Relaxed structures from a DFT study of the bcc Mo(110) / about 5 Å of melt-quenched TaN / bcc Mo(110) junction

They can include metastable forms and reference structures, such as a clean host or a free molecule. Learned potentials proposed many of the starting structures, and made any amorphous part.

One of the parted halves (Mo60N2), relaxed in r2SCAN with the first 24 atoms held:
62
Lattice="8.9117 0 0 -4.4559 9.4523 0 0 0 39" pbc="T T F"
Mo 1.213 0.31 29.599
Mo 5.669 0.31 29.599
Mo 3.441 1.885 29.599
Mo 7.897 1.885 29.599
Mo 1.213 3.461 29.599
Mo 5.669 3.461 29.599
Mo -1.015 5.036 29.599
Mo 3.441 5.036 29.599
Mo 1.213 6.611 29.599
Mo 5.669 6.611 29.599
Mo -1.015 8.187 29.599
Mo 3.441 8.187 29.599
Mo 3.441 0.31 31.827
Mo 7.897 0.31 31.827
Mo 1.213 1.885 31.827
Mo 5.669 1.885 31.827
Mo -1.015 3.461 31.827
Mo 3.441 3.461 31.827
Mo 1.213 5.036 31.827
Mo 5.669 5.036 31.827
Mo -1.015 6.611 31.827
Mo 3.441 6.611 31.827
Mo -3.243 8.187 31.827
Mo 1.213 8.187 31.827
N 4.976 3.449 21.862
N -2.547 6.621 21.862
Mo 5.669 5.035 22.763
Mo 5.695 1.969 22.928
Mo 3.289 3.446 22.939
Mo -0.862 6.622 22.939
Mo -3.268 8.1 22.928
Mo 7.897 0.309 22.989
Mo 1.195 1.823 22.983
Mo 1.213 5.035 22.963
Mo 1.231 8.246 22.983
Mo 3.442 0.309 23.058
Mo -0.887 3.457 23.053
Mo 3.314 6.612 23.054
Mo 3.446 1.868 25.11
Mo 7.896 1.88 25.124
Mo 5.668 3.449 25.144
Mo -1.027 5.045 25.107
Mo 3.454 5.025 25.107
Mo 5.67 6.621 25.144
Mo -1.02 8.202 25.11
Mo 3.442 8.19 25.124
Mo 1.194 0.319 25.16
Mo 5.688 0.299 25.16
Mo 1.222 3.46 25.157
Mo 1.205 6.61 25.157
Mo 3.441 0.309 27.374
Mo 7.897 0.309 27.381
Mo 1.215 1.88 27.365
Mo 5.672 1.89 27.364
Mo -1.016 3.463 27.371
Mo 3.442 3.462 27.373
Mo 1.213 5.036 27.367
Mo 5.669 5.036 27.371
Mo -1.015 6.609 27.373
Mo 3.443 6.608 27.372
Mo -3.246 8.181 27.364
Mo 1.211 8.191 27.365
